Relaxed surfaces of Ga2Ge2Th2N2Na (P-3m1)

Miller indices refer to the conventional cell with roughly a = 4.1 Å, c = 26.4 Å. A slab's termination, or an adsorbate's site, needn't be the most stable one. Unless it was free, the lattice is the bulk crystal's, which may come from another functional.

A (0001) slab (4 Ga, 4 Ge, 4 N, 2 Na and 4 Th atoms), relaxed in RPBE:
18
Lattice="4.133 0 0 -2.0665 3.5793 0 0 0 39.7108" pbc="T T F"
Na 2.067 1.193 7.921
Ga 0 0 9.847
Ge 0 2.386 10.526
Th 2.067 1.193 12.862
N 0 0 13.427
N 2.067 1.193 15.216
Th 0 0 15.744
Ge 0 2.386 18.051
Ga 2.067 1.193 18.88
Ga 0 2.386 20.83
Ge 2.067 1.193 21.659
Th 0 0 23.967
N 0 2.386 24.495
N 0 0 26.284
Th 0 2.386 26.848
Ge 2.067 1.193 29.184
Ga 0 0 29.864
Na 0 2.386 31.79

A (0001) slab with OH added as an adsorbate (12 Ga, 12 Ge, 1 H, 12 N, 6 Na, 1 O and 12 Th atoms), relaxed in RPBE with the first 45 atoms held:
56
Lattice="0 7.1586 0 -6.1996 3.5793 0 0 0 39.7108" pbc="T T F"
Na -2.067 1.193 6.671
Na -4.133 4.772 6.671
Na 0 4.772 6.671
Ga 0 0 8.597
Ga -2.067 3.579 8.597
Ga -4.133 7.159 8.597
Ge -4.133 2.386 9.276
Ge 0 2.386 9.276
Ge -2.067 5.966 9.276
Th -2.067 1.193 11.612
Th -4.133 4.772 11.612
Th 0 4.772 11.612
N 0 0 12.177
N -2.067 3.579 12.177
N -4.133 7.159 12.177
N -2.067 1.193 13.966
N -4.133 4.772 13.966
N 0 4.772 13.966
Th 0 0 14.494
Th -2.067 3.579 14.494
Th -4.133 7.159 14.494
Ge -4.133 2.386 16.801
Ge 0 2.386 16.801
Ge -2.067 5.966 16.801
Ga -2.067 1.193 17.63
Ga -4.133 4.772 17.63
Ga 0 4.772 17.63
Ga -4.133 2.386 19.58
Ga 0 2.386 19.58
Ga -2.067 5.966 19.58
Ge -2.067 1.193 20.409
Ge -4.133 4.772 20.409
Ge 0 4.772 20.409
Th 0 0 22.717
Th -2.067 3.579 22.717
Th -4.133 7.159 22.717
N -4.133 2.386 23.245
N 0 2.386 23.245
N -2.067 5.966 23.245
N 0 0 25.034
N -2.067 3.579 25.034
N -4.133 7.159 25.034
Th -4.133 2.386 25.598
Th 0 2.386 25.598
Th -2.067 5.966 25.598
Ge -2.086 1.309 27.984
Ge -4.024 4.732 27.984
Ge -0.09 4.699 27.983
Ga 0 0.001 28.082
Ga -4.134 7.159 28.374
Ga -2.067 3.58 29.24
Na -6.159 5.566 30.586
Na -1.741 6.201 30.586
Na -4.5 9.709 30.585
O 0 0 31.721
H 0 0 32.689

A (0001) slab (12 Ga, 12 Ge, 12 N, 6 Na and 12 Th atoms), relaxed in RPBE with the first 45 atoms held:
54
Lattice="0 7.1586 0 -6.1996 3.5793 0 0 0 39.7108" pbc="T T F"
Na -2.067 1.193 6.671
Na -4.133 4.772 6.671
Na 0 4.772 6.671
Ga 0 0 8.597
Ga -2.067 3.579 8.597
Ga -4.133 7.159 8.597
Ge -4.133 2.386 9.276
Ge 0 2.386 9.276
Ge -2.067 5.966 9.276
Th -2.067 1.193 11.612
Th -4.133 4.772 11.612
Th 0 4.772 11.612
N 0 0 12.177
N -2.067 3.579 12.177
N -4.133 7.159 12.177
N -2.067 1.193 13.966
N -4.133 4.772 13.966
N 0 4.772 13.966
Th 0 0 14.494
Th -2.067 3.579 14.494
Th -4.133 7.159 14.494
Ge -4.133 2.386 16.801
Ge 0 2.386 16.801
Ge -2.067 5.966 16.801
Ga -2.067 1.193 17.63
Ga -4.133 4.772 17.63
Ga 0 4.772 17.63
Ga -4.133 2.386 19.58
Ga 0 2.386 19.58
Ga -2.067 5.966 19.58
Ge -2.067 1.193 20.409
Ge -4.133 4.772 20.409
Ge 0 4.772 20.409
Th 0 0 22.717
Th -2.067 3.579 22.717
Th -4.133 7.159 22.717
N -4.133 2.386 23.245
N 0 2.386 23.245
N -2.067 5.966 23.245
N 0 0 25.034
N -2.067 3.579 25.034
N -4.133 7.159 25.034
Th -4.133 2.386 25.598
Th 0 2.386 25.598
Th -2.067 5.966 25.598
Ge -4.133 4.775 27.936
Ge -6.198 8.352 27.936
Ge -2.069 8.351 27.936
Ga 0 0.001 28.615
Ga -2.067 3.58 28.616
Ga -4.134 7.159 28.636
Na -6.196 5.962 30.548
Na -2.066 5.971 30.548
Na -4.138 9.543 30.548
